Relaxed structures from a DFT study of interstitial F in amorphous InGaZnO4

They can include metastable forms and reference structures, such as a clean host or a free molecule. Learned potentials proposed many of the starting structures, and made any amorphous part.

A periodic cell (1 F, 24 Ga, 24 In, 96 O and 24 Zn atoms, charge -1), relaxed in r2SCAN:
169
Lattice="12.9342 0 0 0 12.9342 0 0 0 12.9342" pbc="T T T"
O 1.077 1.425 0.015
O 0.423 11.284 0.067
O 12.023 3.266 0.186
O 1.961 4.419 0.205
In 7.72 8.743 0.28
O 11.56 8.681 0.316
In 10.181 11.861 0.288
O 5.322 11.297 0.445
In 10.189 4.139 0.551
O 8.24 5.27 0.807
O 8.812 2.582 0.925
Zn 3.797 3.796 0.863
O 0.93 6.972 0.899
O 10.86 6.108 0.966
Zn 7.101 3.643 1.092
O 2.671 9.575 1.078
Zn 7.076 11.447 1.278
O 10.962 0.392 1.472
O 4.586 7.551 1.55
Ga 1.541 10.982 1.518
Zn 2.14 1.342 1.608
Zn 12.108 1.984 1.636
In 4.643 9.818 1.77
O 2.709 12.418 1.76
O 9.087 8.142 1.855
Ga 10.765 8.959 1.935
In 2.482 7.651 1.987
O 6.703 9.556 1.987
Zn 12.45 6.361 2.066
Ga 8.847 6.336 2.197
O 7.882 12.834 2.166
O 5.615 3.945 2.293
O 10.418 10.72 2.285
O 3.029 2.834 2.52
In 9.355 1.375 2.677
O 10.719 3.054 2.711
O 0.42 0.999 2.764
In 5.225 5.934 2.875
Zn 11.942 12.265 2.897
O 0.421 10.883 2.971
O 5.176 0.546 3.071
O 3.055 5.919 3.141
O 11.835 8.012 3.132
O 7.209 6.599 3.177
Zn 4.888 2.461 3.297
O 12.918 4.99 3.312
Ga 3.677 12.443 3.314
In 1.872 4.212 3.6
Zn 7.376 8.629 3.582
O 4.163 10.703 3.648
Ga 6.86 0.035 3.785
O 9.704 5.835 3.776
O 2.366 8.666 3.777
O 10.399 0.019 4.126
O 7.771 1.611 4.137
In 11.221 4.286 4.319
In 0.413 9.248 4.336
In 9.617 10.949 4.369
O 7.47 11.307 4.439
Ga 0.94 1.083 4.495
O 2.718 0.397 4.664
O 8.973 8.895 4.691
Zn 7.715 5.608 4.88
In 10.653 7.579 4.869
O 0.967 2.843 4.955
O 5.405 5.87 5.007
Zn 2.489 6.773 5.044
O 6.019 8.924 4.983
Ga 3.473 9.563 5.097
O 11.556 9.872 5.175
O 5.042 2.755 5.276
O 0.621 7.304 5.314
O 12.802 0.122 5.622
O 2.791 4.753 5.61
O 5.979 0.027 5.739
Ga 6.282 10.679 5.742
O 7.982 3.972 5.848
O 10.959 2.887 5.888
Ga 4.609 4.484 5.888
In 7.053 2.026 6.049
O 11.096 5.777 6.019
O 3.712 7.917 5.974
O 1.726 10.107 6.008
In 10.768 0.685 6.144
In 4.136 0.877 6.193
Ga 5.542 7.535 6.151
O 4.477 10.648 6.301
O 7.413 6.806 6.402
O 9.962 11.553 6.465
Zn 1.021 11.922 6.552
Zn 8.388 8.487 6.722
Ga 9.478 3.496 6.814
In 1.575 3.364 6.856
O 10.442 8.254 6.942
In 12.888 6.357 6.996
Ga 11.109 10.052 7.001
O 8.917 1.681 7.079
O 7.295 10.072 7.247
O 2.745 12.548 7.415
O 3.334 2.372 7.542
O 5.355 4.625 7.594
Ga 1.248 9.453 7.729
Zn 10.009 6.432 7.808
O 12.745 10.763 7.842
O 0.669 1.81 7.949
Ga 3.733 11.069 7.935
Zn 8.646 11.318 7.884
O 5.934 1.706 7.965
O 1.025 4.926 7.978
O 5.593 7.685 8.098
O 0.518 7.92 8.216
O 9.392 4.595 8.297
Ga 4.83 3.093 8.448
In 6.951 6.037 8.412
O 10.979 0.54 8.466
Zn 2.192 0.974 8.718
O 8.573 7.431 8.73
F 11.655 6.021 8.829
O 2.679 9.846 8.803
O 10.218 10.31 8.772
O 5.215 11.371 8.916
Zn 6.086 0.133 9.025
Zn 9.132 1.247 8.997
In 6.073 9.4 9.127
O 7.996 12.615 9.118
Ga 12.309 1.655 9.219
In 11.604 11.673 9.561
Zn 0.353 4.535 9.734
O 11.735 3.295 9.756
Ga 10.033 4.05 10
Zn 0.053 7.559 10.03
In 9.486 8.735 10.066
O 0.034 0.17 10.219
O 4.463 3.322 10.191
O 8.996 2.582 10.309
O 7.011 5.233 10.292
O 7.729 9.865 10.262
O 2.954 0.748 10.402
O 1.43 3.138 10.713
O 11.269 7.936 10.731
O 0.752 9.201 10.949
O 4.878 9.543 10.936
O 0.512 5.967 11.02
In 2.791 9.248 10.989
Ga 3.107 2.447 11.069
In 7.902 11.751 11.066
O 5.933 12.717 11.146
Zn 5.82 4.174 11.32
O 9.99 5.149 11.489
O 11.086 10.91 11.476
O 2.935 11.267 11.616
Ga 4.758 11.301 11.615
In 1.471 12.728 11.709
O 9.21 0.17 11.833
Zn 7.968 6.049 11.752
O 3.113 7.28 11.935
O 9.034 7.718 11.947
Zn 8.477 1.926 12.04
Ga 12.465 9.834 12.145
Zn 5.431 1.244 12.295
O 6.652 2.687 12.327
Ga 10.76 7.052 12.274
O 6.46 7.418 12.277
Ga 0.741 3.186 12.428
Ga 1.681 6.097 12.38
Ga 4.795 6.895 12.664
O 3.804 2.093 12.757
O 4.851 5.077 12.781
O 8.376 10.713 12.895

A periodic cell (1 F, 24 Ga, 24 In, 96 O and 24 Zn atoms, charge -1), relaxed in HSE06:
169
Lattice="12.9342 0 0 0 12.9342 0 0 0 12.9342" pbc="T T T"
O 1.102 1.432 0.002
O 0.467 11.304 0.072
O 12.024 3.267 0.211
O 1.95 4.433 0.19
In 7.733 8.721 0.289
In 10.162 11.861 0.286
O 11.57 8.773 0.354
In 10.189 4.172 0.462
O 5.333 11.272 0.466
Zn 3.774 3.797 0.847
O 8.273 5.277 0.833
O 8.848 2.6 0.91
O 10.939 6.106 0.883
O 0.958 6.976 0.905
Zn 7.125 3.652 1.089
O 2.694 9.581 1.113
Zn 7.1 11.426 1.287
O 10.94 0.374 1.478
Ga 1.555 10.982 1.533
Zn 2.109 1.339 1.626
O 4.592 7.544 1.564
Zn 12.059 1.993 1.667
O 9.118 8.104 1.83
In 4.662 9.805 1.784
O 2.704 12.423 1.782
In 2.495 7.656 1.994
Ga 10.763 8.975 1.985
O 6.717 9.533 1.99
Zn 12.47 6.343 2.063
Ga 8.826 6.322 2.237
O 7.867 12.83 2.186
O 5.63 3.955 2.295
O 10.382 10.721 2.315
O 3.014 2.849 2.517
In 9.337 1.376 2.676
O 0.402 1.004 2.771
O 10.704 3.019 2.764
In 5.215 5.922 2.878
Zn 11.926 12.259 2.898
O 0.406 10.863 2.959
O 5.169 0.55 3.083
O 3.052 5.92 3.145
O 11.835 8.001 3.14
O 7.2 6.582 3.2
Zn 4.88 2.472 3.288
O 12.919 4.974 3.325
Ga 3.685 12.437 3.318
In 1.875 4.216 3.614
Zn 7.379 8.607 3.587
O 4.159 10.693 3.642
Ga 6.849 0.048 3.8
O 9.727 5.841 3.78
O 2.352 8.662 3.78
O 10.381 0.004 4.136
O 7.763 1.619 4.133
In 11.213 4.286 4.319
In 0.41 9.243 4.336
In 9.597 10.952 4.387
Ga 0.938 1.085 4.494
O 7.453 11.326 4.474
O 2.712 0.39 4.655
O 8.984 8.893 4.672
Zn 7.661 5.588 4.911
In 10.661 7.58 4.876
O 1.013 2.833 4.967
O 5.39 5.871 5.007
Zn 2.481 6.78 5.049
O 6.03 8.902 4.985
Ga 3.457 9.567 5.092
O 11.563 9.848 5.181
O 5.026 2.78 5.269
O 0.619 7.316 5.333
O 12.801 0.13 5.621
O 2.778 4.768 5.618
O 5.959 0.091 5.746
Ga 6.287 10.632 5.743
O 7.976 3.949 5.849
O 10.962 2.882 5.876
Ga 4.59 4.493 5.894
In 7.04 2.024 6.044
O 11.108 5.792 6.018
O 3.712 7.928 5.967
O 1.729 10.11 6.006
In 10.77 0.677 6.127
In 4.115 0.907 6.161
Ga 5.528 7.535 6.156
O 4.486 10.648 6.279
O 7.382 6.797 6.426
O 9.971 11.533 6.469
Zn 1.014 11.921 6.551
Zn 8.385 8.464 6.716
Ga 9.475 3.457 6.794
In 1.579 3.366 6.864
O 10.415 8.254 6.937
O 8.924 1.644 7.037
In 12.885 6.372 7.006
Ga 11.111 10.038 7
O 7.3 10.05 7.242
O 2.752 12.554 7.393
O 3.348 2.378 7.528
O 5.328 4.646 7.596
Ga 1.254 9.455 7.724
Zn 9.999 6.381 7.79
O 12.748 10.755 7.836
Ga 3.738 11.078 7.907
Zn 8.657 11.28 7.894
O 5.973 1.742 7.99
O 0.684 1.819 7.957
O 0.986 4.915 7.961
O 5.58 7.721 8.103
O 0.525 7.928 8.218
O 9.425 4.538 8.275
Ga 4.84 3.101 8.446
In 6.896 6.071 8.433
O 10.998 0.525 8.454
Zn 2.209 0.968 8.704
O 8.581 7.384 8.733
F 11.645 6.063 8.835
O 2.686 9.862 8.788
O 10.241 10.294 8.784
O 5.225 11.377 8.871
Zn 6.1 0.135 9.004
Zn 9.132 1.197 8.95
In 6.067 9.427 9.128
O 7.996 12.577 9.119
Ga 12.321 1.644 9.214
In 11.615 11.671 9.549
Zn 0.344 4.533 9.737
O 11.733 3.27 9.769
Ga 10.007 3.975 9.974
Zn 0.052 7.579 10.038
In 9.485 8.701 10.035
O 0.049 0.154 10.203
O 4.443 3.328 10.179
O 7.748 9.858 10.228
O 8.981 2.508 10.271
O 6.959 5.262 10.285
O 2.945 0.759 10.4
O 1.417 3.141 10.724
O 11.281 7.996 10.764
O 4.88 9.569 10.922
O 0.562 5.986 10.99
O 0.773 9.211 10.969
In 2.804 9.264 10.972
Ga 3.092 2.456 11.063
In 7.887 11.727 11.064
O 5.929 12.699 11.155
Zn 5.789 4.184 11.32
O 9.878 5.053 11.446
O 11.127 10.97 11.489
O 2.939 11.274 11.615
Ga 4.756 11.303 11.65
Zn 8.016 6.032 11.713
In 1.479 12.74 11.701
O 9.149 0.144 11.871
O 3.132 7.306 11.937
O 9.048 7.727 11.937
Zn 8.479 1.929 12.032
Ga 12.495 9.889 12.146
Zn 5.446 1.268 12.266
O 6.66 2.71 12.324
O 6.475 7.414 12.296
Ga 0.735 3.188 12.438
Ga 1.697 6.115 12.371
Ga 10.793 7.225 12.357
O 3.818 2.11 12.731
Ga 4.806 6.902 12.669
O 4.836 5.091 12.787
O 8.378 10.683 12.888

A periodic cell (24 Ga, 24 In, 96 O and 24 Zn atoms), relaxed in r2SCAN:
168
Lattice="12.9342 0 0 0 12.9342 0 0 0 12.9342" pbc="T T T"
O 1.09 1.392 0.049
O 0.447 11.286 0.112
O 12.048 3.248 0.218
O 1.982 4.397 0.234
O 11.556 8.591 0.186
In 7.743 8.725 0.267
In 10.185 11.832 0.289
O 5.317 11.305 0.463
In 10.204 4.094 0.646
O 8.241 5.24 0.845
O 8.812 2.536 0.938
Zn 3.825 3.774 0.889
O 10.9 6.069 0.935
O 0.951 6.957 0.893
Zn 7.106 3.607 1.107
O 2.684 9.562 1.076
Zn 7.078 11.432 1.294
O 10.97 0.364 1.475
Zn 2.166 1.328 1.636
Zn 12.134 1.939 1.637
O 4.597 7.523 1.556
Ga 1.582 10.977 1.554
O 9.092 8.103 1.843
Ga 10.783 8.884 1.838
In 4.651 9.809 1.781
O 2.743 12.409 1.785
Zn 12.468 6.327 2.049
In 2.497 7.635 1.988
O 6.709 9.531 1.978
Ga 8.815 6.316 2.229
O 10.457 10.653 2.233
O 7.892 12.813 2.19
O 5.619 3.927 2.308
O 3.039 2.825 2.553
In 9.366 1.342 2.687
O 10.721 3.031 2.705
O 0.434 0.973 2.789
In 5.228 5.912 2.892
Zn 11.958 12.244 2.888
O 0.445 10.886 2.992
O 5.2 0.549 3.098
O 11.847 7.996 3.087
O 3.053 5.899 3.166
O 7.205 6.582 3.232
Zn 4.894 2.455 3.336
O 12.92 4.979 3.332
Ga 3.706 12.442 3.345
In 1.867 4.189 3.627
Zn 7.341 8.631 3.598
O 4.185 10.7 3.663
Ga 6.877 0.026 3.814
O 9.72 5.819 3.784
O 2.386 8.675 3.763
O 10.415 12.908 4.124
O 7.8 1.598 4.182
In 11.219 4.268 4.309
In 0.417 9.239 4.31
In 9.62 10.915 4.345
O 7.479 11.287 4.447
Ga 0.955 1.058 4.519
O 2.737 0.385 4.695
O 8.948 8.877 4.699
In 10.638 7.59 4.832
Zn 7.677 5.588 4.939
O 0.975 2.82 4.981
O 5.375 5.847 5.029
Zn 2.527 6.766 5.006
O 5.993 8.935 4.999
Ga 3.475 9.56 5.103
O 0.653 7.293 5.246
O 11.54 9.789 5.179
O 5.056 2.751 5.317
O 12.812 0.106 5.654
O 2.748 4.758 5.684
Ga 6.261 10.71 5.758
O 5.988 12.921 5.759
O 10.984 2.865 5.864
Ga 4.575 4.472 5.926
O 8.018 4 5.979
O 11.076 5.795 6.04
O 3.688 7.914 5.992
O 1.705 10.071 6.018
In 10.778 0.655 6.147
In 7.083 2.034 6.087
In 4.15 0.863 6.236
Ga 5.513 7.544 6.161
O 4.452 10.64 6.325
O 7.355 6.812 6.428
O 9.972 11.52 6.465
Zn 1.025 11.89 6.573
Zn 8.345 8.489 6.705
In 1.529 3.356 6.893
Ga 9.561 3.493 6.859
In 12.899 6.372 6.884
O 10.415 8.219 6.96
Ga 11.099 10.019 7.009
O 8.959 1.688 7.109
O 7.273 10.072 7.259
O 2.732 12.529 7.447
O 3.31 2.379 7.564
O 5.318 4.625 7.631
Ga 1.218 9.396 7.727
Zn 9.966 6.457 7.797
O 12.733 10.715 7.849
Zn 8.649 11.294 7.883
O 5.905 1.675 7.958
O 0.664 1.808 8.009
O 0.712 4.861 7.987
Ga 3.699 11.033 7.961
O 5.523 7.713 8.119
O 0.417 7.868 8.213
O 9.768 4.61 8.336
O 10.989 0.502 8.496
Ga 4.821 3.074 8.467
In 6.839 6.081 8.456
Zn 2.199 0.961 8.747
O 8.519 7.402 8.724
O 2.644 9.784 8.81
O 10.214 10.271 8.788
Zn 6.067 0.112 9.048
Zn 9.144 1.192 9.015
O 5.173 11.356 8.95
In 6.07 9.41 9.144
O 7.978 12.585 9.112
Ga 12.311 1.605 9.274
In 11.613 11.627 9.575
Zn 0.395 4.444 9.82
O 11.772 3.221 9.924
Ga 10.061 3.967 10.083
Zn 0.083 7.561 10.08
In 9.489 8.682 10.055
O 0.052 0.113 10.242
O 4.487 3.296 10.214
O 8.945 2.557 10.289
O 7.039 5.195 10.287
O 7.739 9.831 10.279
O 2.983 0.722 10.423
O 11.156 7.459 10.43
O 1.483 3.102 10.76
O 0.559 5.941 11.005
O 0.728 9.176 10.962
In 2.796 9.215 10.998
O 4.885 9.515 10.964
Ga 3.157 2.41 11.109
In 7.91 11.726 11.065
O 5.944 12.691 11.161
Zn 5.852 4.14 11.334
O 11.104 10.842 11.481
O 9.96 5.06 11.556
O 2.932 11.23 11.615
Ga 4.76 11.278 11.628
In 1.5 12.716 11.726
O 9.246 0.143 11.805
Zn 7.968 6.016 11.776
O 3.13 7.256 11.934
O 9.07 7.696 11.932
Zn 8.485 1.891 12.047
Ga 10.758 6.894 12.178
Ga 12.518 9.858 12.209
O 6.661 2.65 12.345
O 6.486 7.381 12.286
Zn 5.454 1.192 12.354
Ga 1.712 6.064 12.394
Ga 0.767 3.153 12.469
Ga 4.814 6.869 12.672
O 3.826 2.055 12.803
O 4.864 5.051 12.78
O 8.372 10.704 12.901
